Relaxed structures from a DFT study of one Se atom on free-standing monolayer 1H-WS2 with one S vacancy in the upper face

They can include metastable forms, forms that only their symmetry keeps from distorting, and reference structures, such as a clean host or a free molecule. Many lattices were held, and may come from another functional. Learned potentials proposed many of the starting structures, and made any amorphous part.

A sheet (53 S, 1 Se and 27 W atoms), relaxed in r2SCAN+rVV10:
81
Lattice="14.2861 8.2481 0 -14.2861 8.2481 0 0 0 17" pbc="T T F"
S -0.031 16.474 5.86
S -1.632 2.716 5.964
S 1.578 2.72 5.994
S -6.369 5.49 6.035
S -3.197 5.482 6.031
S -0.023 5.5 6.001
S 3.16 5.501 6.01
S 6.33 5.489 6.028
S 9.504 5.485 6.01
S -7.963 8.241 6.031
S -4.783 8.236 6.04
S -1.611 8.239 6.032
S 1.568 8.24 6.031
S 4.745 8.245 6.034
S 7.921 8.242 6.025
S -11.141 8.251 5.965
S 11.099 8.256 5.972
S -9.53 10.983 6.01
S -6.365 10.982 6.031
S -3.19 10.984 6.027
S -0.021 10.982 6.022
S 3.151 10.988 6.025
S 6.331 10.988 6.033
S 9.5 10.989 6.025
S -1.59 13.729 5.969
S 1.547 13.729 5.969
S 4.746 13.734 6.013
W -0.043 3.635 7.526
W 11.122 6.42 7.535
W -12.794 9.077 7.474
W 12.751 9.113 7.479
W -0.02 14.726 7.476
W 3.124 14.67 7.535
W -3.184 3.63 7.576
W 3.175 3.658 7.556
W -7.967 6.407 7.586
W -4.78 6.399 7.597
W -1.602 6.397 7.583
W 1.567 6.392 7.577
W 4.739 6.406 7.586
W 7.928 6.408 7.58
W -9.577 9.156 7.573
W -6.375 9.154 7.595
W -3.193 9.157 7.596
W -0.021 9.155 7.589
W 3.154 9.16 7.592
W 6.337 9.156 7.593
W 9.525 9.155 7.574
W -7.957 11.898 7.585
W -4.774 11.909 7.582
W -1.596 11.919 7.573
W 1.556 11.919 7.572
W 4.734 11.909 7.584
W 7.919 11.904 7.592
S 1.538 2.663 9.042
S -1.551 2.651 9.091
S 4.725 2.733 9.137
S -0.019 5.444 9.123
S -3.181 5.465 9.144
S 3.15 5.47 9.138
S 6.336 5.489 9.141
S 9.541 5.509 9.122
S -11.246 8.234 9.095
S -7.989 8.242 9.143
S -1.604 8.23 9.149
S 1.565 8.227 9.144
S 7.942 8.236 9.143
S 11.193 8.238 9.087
S -6.365 10.994 9.147
S -3.181 11.008 9.144
S -0.02 11.003 9.141
S 3.141 11.007 9.144
S 6.325 10.993 9.149
S 9.519 10.977 9.143
S -1.556 13.821 9.087
S 1.516 13.82 9.087
S 4.704 13.758 9.125
S -6.377 5.49 9.151
S -4.783 8.237 9.156
S 4.744 8.239 9.15
Se 1.514 2.66 11.14

A sheet (53 S, 1 Se and 27 W atoms), relaxed in r2SCAN+rVV10:
81
Lattice="14.2861 8.2481 0 -14.2861 8.2481 0 0 0 17" pbc="T T F"
Se 0.003 0.029 5.856
S -0.002 0.022 7.96
S -4.765 2.773 8.021
S -1.605 2.752 7.974
S 1.603 2.753 7.973
S 4.762 2.772 8.022
S -9.527 5.523 8.008
S -6.351 5.521 8.025
S -3.179 5.516 8.02
S -0.001 5.516 8.008
S 3.177 5.515 8.021
S 6.348 5.52 8.024
S 9.525 5.523 8.008
S -11.121 8.296 7.973
S -7.941 8.274 8.021
S -4.764 8.269 8.029
S -1.589 8.268 8.021
S 1.587 8.268 8.021
S 4.762 8.269 8.029
S 7.938 8.274 8.02
S 11.119 8.295 7.972
S -6.352 11.019 8.023
S -3.172 11.019 8.016
S -0.001 11.017 8.015
S 3.17 11.019 8.017
S 6.349 11.019 8.024
S -1.565 13.766 7.968
S 1.563 13.766 7.969
W -1.549 0.916 9.496
W 1.547 0.916 9.496
W -0.001 3.649 9.538
W -11.146 6.457 9.537
W 11.144 6.456 9.536
W -0.002 14.73 9.493
W -6.35 3.688 9.584
W -3.165 3.674 9.573
W 3.163 3.674 9.573
W 6.348 3.687 9.583
W -7.946 6.441 9.577
W -4.762 6.433 9.586
W -1.588 6.428 9.575
W 1.586 6.428 9.575
W 4.76 6.432 9.587
W 7.944 6.441 9.577
W -9.543 9.184 9.573
W -6.355 9.187 9.586
W -3.172 9.19 9.583
W -0.001 9.187 9.578
W 3.17 9.19 9.583
W 6.353 9.187 9.586
W 9.541 9.184 9.572
W -4.756 11.94 9.574
W 4.753 11.94 9.575
W -1.582 11.953 9.566
W 1.58 11.953 9.567
S -1.545 2.703 11.1
S 1.543 2.703 11.1
S -4.751 2.764 11.137
S 4.749 2.764 11.137
S -9.561 5.539 11.116
S -6.358 5.522 11.142
S -3.166 5.505 11.139
S -0.001 5.482 11.117
S 3.163 5.505 11.139
S 6.356 5.522 11.142
S 9.559 5.539 11.115
S -11.194 8.266 11.1
S -7.956 8.27 11.139
S -4.762 8.271 11.144
S -1.585 8.264 11.138
S 1.583 8.264 11.138
S 4.76 8.271 11.144
S 7.955 8.27 11.139
S 11.192 8.265 11.099
S -6.344 11.025 11.14
S -3.164 11.036 11.134
S -0.001 11.035 11.13
S 3.162 11.036 11.135
S 6.343 11.025 11.141
S -1.55 13.839 11.096
S 1.548 13.84 11.097

A sheet (53 S, 1 Se and 27 W atoms), relaxed in r2SCAN+rVV10:
81
Lattice="14.2861 8.2481 0 -14.2861 8.2481 0 0 0 17" pbc="T T F"
S -4.762 2.749 6.845
S 4.76 2.749 6.846
S -9.53 5.501 6.848
S -6.352 5.498 6.84
S -3.175 5.498 6.842
S -0.001 5.492 6.848
S 3.173 5.498 6.843
S 6.35 5.499 6.841
S 9.528 5.502 6.848
S -7.939 8.248 6.843
S -4.763 8.248 6.838
S -1.587 8.246 6.841
S 1.585 8.246 6.841
S 4.761 8.248 6.839
S 7.936 8.248 6.843
S -6.35 10.999 6.841
S -3.176 10.998 6.842
S -0.001 10.998 6.846
S 3.173 10.998 6.843
S 6.348 10.998 6.841
S -0.001 0 6.906
S -1.587 2.745 6.86
S 1.585 2.745 6.861
S -11.118 8.249 6.861
S 11.115 8.249 6.86
S -1.585 13.751 6.86
S 1.583 13.75 6.861
W -1.606 0.926 8.437
W 1.603 0.926 8.437
W -6.351 3.667 8.402
W -3.179 3.67 8.408
W -0.001 3.669 8.418
W 3.177 3.67 8.409
W 6.35 3.667 8.403
W -11.11 6.414 8.419
W -7.936 6.415 8.404
W -4.764 6.416 8.399
W -1.589 6.415 8.403
W 1.587 6.416 8.404
W 4.763 6.416 8.401
W 7.935 6.415 8.404
W 11.108 6.414 8.418
W -9.52 9.165 8.409
W -6.349 9.165 8.4
W -3.176 9.163 8.399
W -0.001 9.163 8.403
W 3.174 9.163 8.401
W 6.347 9.165 8.401
W 9.517 9.165 8.408
W -4.764 11.913 8.403
W -1.591 11.908 8.408
W 1.588 11.908 8.409
W 4.762 11.913 8.404
W -0.001 14.644 8.437
S -4.768 2.753 9.966
S -1.6 2.77 9.98
S 1.597 2.77 9.98
S 4.767 2.753 9.967
S -9.517 5.494 9.969
S -6.349 5.499 9.962
S -3.179 5.505 9.963
S -0.002 5.507 9.969
S 3.177 5.505 9.965
S 6.348 5.499 9.963
S 9.515 5.494 9.968
S -11.089 8.247 9.98
S -7.929 8.248 9.964
S -4.763 8.248 9.959
S -1.59 8.248 9.962
S 1.587 8.248 9.963
S 4.761 8.248 9.96
S 7.928 8.248 9.964
S 11.087 8.247 9.98
S -6.35 10.996 9.962
S -3.18 10.99 9.964
S -0.002 10.99 9.966
S 3.178 10.991 9.965
S 6.349 10.996 9.962
S -1.602 13.727 9.98
S 1.598 13.727 9.98
Se -0.001 0 10.162

A sheet (53 S, 1 Se and 27 W atoms), relaxed in r2SCAN+rVV10:
81
Lattice="14.2861 8.2481 0 -14.2861 8.2481 0 0 0 17" pbc="T T F"
S 14.285 8.247 5.781
Se -0.001 0 7.857
S -1.618 2.751 8.027
S 1.616 2.752 8.027
S -11.095 8.272 8.027
S 11.093 8.272 8.027
S -1.576 13.72 8.028
S 1.574 13.72 8.028
S -4.771 2.754 8.088
S 4.77 2.754 8.089
S -9.522 5.497 8.075
S -6.35 5.5 8.095
S -3.182 5.501 8.09
S -0.001 5.501 8.075
S 3.18 5.5 8.09
S 6.349 5.5 8.096
S 9.52 5.497 8.076
S -4.763 8.248 8.104
S -1.589 8.247 8.096
S 1.587 8.247 8.095
S 4.761 8.248 8.103
S -7.932 8.253 8.09
S 7.931 8.252 8.09
S -6.349 10.997 8.096
S -3.175 10.991 8.091
S -0.001 10.988 8.089
S 3.172 10.991 8.09
S 6.347 10.997 8.095
W -1.571 0.906 9.538
W 1.569 0.906 9.538
W -0.001 14.684 9.538
W -0.001 3.628 9.595
W -3.17 3.657 9.638
W 3.167 3.656 9.638
W -11.144 6.434 9.595
W -7.945 6.42 9.646
W -1.589 6.406 9.647
W 1.587 6.406 9.647
W 7.943 6.42 9.647
W 11.142 6.434 9.595
W -9.536 9.163 9.638
W 9.533 9.164 9.638
W -4.756 11.918 9.648
W -1.584 11.924 9.639
W 1.582 11.924 9.638
W 4.753 11.918 9.646
W -6.352 3.667 9.654
W 6.35 3.667 9.655
W -4.763 6.411 9.659
W 4.761 6.412 9.659
W -6.354 9.166 9.659
W -3.173 9.166 9.66
W -0.001 9.162 9.655
W 3.171 9.166 9.659
W 6.351 9.166 9.659
S -4.751 2.742 11.205
S -1.545 2.678 11.154
S 1.543 2.678 11.154
S 4.749 2.742 11.205
S -9.564 5.521 11.183
S -6.36 5.5 11.213
S -3.167 5.482 11.21
S -0.001 5.452 11.183
S 3.165 5.482 11.21
S 6.358 5.5 11.214
S 9.562 5.521 11.184
S -11.195 8.246 11.154
S -7.956 8.248 11.21
S -4.763 8.248 11.219
S -1.585 8.238 11.214
S 1.583 8.238 11.214
S 4.761 8.248 11.219
S 7.954 8.248 11.21
S 11.193 8.246 11.154
S -6.345 11.005 11.214
S -3.167 11.013 11.211
S -0.001 11.011 11.205
S 3.164 11.013 11.21
S 6.342 11.005 11.213
S -1.549 13.82 11.155
S 1.547 13.821 11.154

A sheet (53 S, 1 Se and 27 W atoms), relaxed in r2SCAN+rVV10:
81
Lattice="14.2861 8.2481 0 -14.2861 8.2481 0 0 0 17" pbc="T T F"
S 0.001 15.302 6.227
Se -0.002 0.858 6.75
S -11.091 8.302 7.409
S 11.09 8.302 7.408
S -1.67 13.538 7.434
S 1.669 13.537 7.435
S -1.694 2.923 7.478
S 1.692 2.923 7.479
S -9.485 5.483 7.527
S 9.485 5.482 7.526
S -4.785 2.798 7.575
S 4.783 2.798 7.575
S -6.341 5.52 7.608
S 6.34 5.519 7.607
S -3.196 5.562 7.622
S -0.001 5.581 7.592
S 3.194 5.562 7.622
S -7.925 8.27 7.574
S -4.769 8.26 7.638
S 4.768 8.259 7.638
S 7.924 8.27 7.574
S -3.199 10.947 7.606
S 0 10.932 7.609
S 3.198 10.947 7.607
S -6.356 11.003 7.603
S 6.354 11.004 7.603
S -1.595 8.259 7.651
S 1.594 8.259 7.652
W 0 14.621 8.727
W -1.521 0.974 8.836
W 1.518 0.973 8.836
W -11.155 6.446 8.965
W 11.154 6.446 8.964
W -3.197 3.704 9.143
W -0.001 3.682 9.053
W 3.196 3.704 9.144
W -7.958 6.435 9.13
W 7.957 6.434 9.129
W -9.562 9.182 9.081
W 9.561 9.183 9.081
W -4.759 11.928 9.144
W -1.599 11.886 9.135
W 1.598 11.885 9.136
W 4.758 11.927 9.145
W -6.355 3.682 9.161
W 6.353 3.682 9.161
W -4.779 6.434 9.196
W -1.594 6.428 9.194
W 1.593 6.428 9.194
W 4.778 6.433 9.196
W -6.369 9.181 9.173
W -3.189 9.168 9.208
W -0.001 9.16 9.212
W 3.188 9.167 9.208
W 6.368 9.181 9.172
S -11.299 8.265 10.512
S 11.297 8.264 10.512
S -1.491 13.889 10.488
S 1.49 13.889 10.489
S -1.531 2.646 10.565
S 1.529 2.646 10.565
S -9.622 5.569 10.63
S 9.621 5.569 10.629
S -0.001 5.441 10.706
S -6.394 5.514 10.725
S -3.181 5.494 10.749
S 3.18 5.494 10.749
S 6.393 5.514 10.725
S -8.011 8.264 10.687
S 8.01 8.264 10.686
S -9.54 10.977 10.694
S -6.346 11.026 10.723
S -3.181 11.039 10.733
S -0.001 11.035 10.734
S 3.18 11.038 10.733
S 6.345 11.025 10.723
S 9.539 10.977 10.694
S -1.596 8.248 10.772
S 1.594 8.248 10.773
S -4.799 8.265 10.759
S 4.797 8.264 10.759

A sheet (53 S, 1 Se and 27 W atoms), relaxed in r2SCAN+rVV10:
81
Lattice="14.2861 8.2481 0 -14.2861 8.2481 0 0 0 17" pbc="T T F"
Se 0.956 0.561 6.175
S 13.544 7.821 6.998
S -1.617 2.744 7.474
S 1.742 2.922 7.498
S -10.888 8.3 7.498
S 10.939 8.266 7.543
S -1.66 13.592 7.543
S 1.565 13.728 7.475
S -9.477 5.491 7.586
S -3.178 5.508 7.63
S 0.014 5.549 7.586
S 9.475 5.473 7.649
S -0.011 10.972 7.633
S 3.179 10.995 7.63
S 9.494 11.005 7.632
S 4.835 2.794 7.666
S -6.333 5.506 7.657
S 6.356 5.513 7.705
S 3.224 5.554 7.661
S 7.895 8.249 7.676
S -7.867 8.268 7.661
S -4.749 8.251 7.691
S -1.589 8.258 7.662
S 1.599 8.263 7.656
S 4.768 8.263 7.691
S -6.337 11 7.705
S -3.197 10.965 7.676
S 6.355 10.996 7.662
W 1.641 0.951 8.814
W 12.709 9.085 8.912
W -0.066 14.716 8.912
W 0.017 3.625 9.03
W -11.141 6.455 9.031
W -3.149 3.635 9.141
W 11.115 6.42 9.117
W 1.571 11.955 9.141
W -6.345 3.676 9.216
W 3.212 3.702 9.196
W -7.931 6.427 9.199
W -4.747 6.403 9.226
W -1.574 6.401 9.186
W 1.598 6.419 9.199
W 7.942 6.429 9.248
W -9.477 9.184 9.195
W -3.163 9.155 9.249
W 0.008 9.167 9.216
W 3.169 9.188 9.226
W 6.345 9.184 9.249
W 9.5 9.178 9.2
W -4.751 11.916 9.248
W -1.59 11.891 9.201
W 4.754 11.937 9.186
W 6.372 3.682 9.266
W 4.772 6.439 9.261
W -6.326 9.165 9.261
S -1.489 2.599 10.582
S 1.536 2.616 10.56
S -11.256 8.275 10.56
S 11.243 8.263 10.631
S -1.511 13.859 10.631
S 1.504 13.911 10.583
S -3.133 5.442 10.743
S 0.009 5.399 10.689
S -9.609 5.561 10.689
S 3.144 11.066 10.743
S 4.752 2.746 10.791
S -4.718 2.761 10.751
S -6.355 5.503 10.776
S 3.157 5.5 10.788
S 6.364 5.52 10.825
S 9.587 5.538 10.765
S -7.948 8.237 10.788
S -4.739 8.222 10.811
S -1.559 8.216 10.779
S 1.586 8.245 10.776
S 4.749 8.286 10.811
S 7.956 8.269 10.804
S -6.326 11.004 10.825
S -3.15 11.007 10.804
S 0.03 11.034 10.752
S 6.334 11.042 10.779
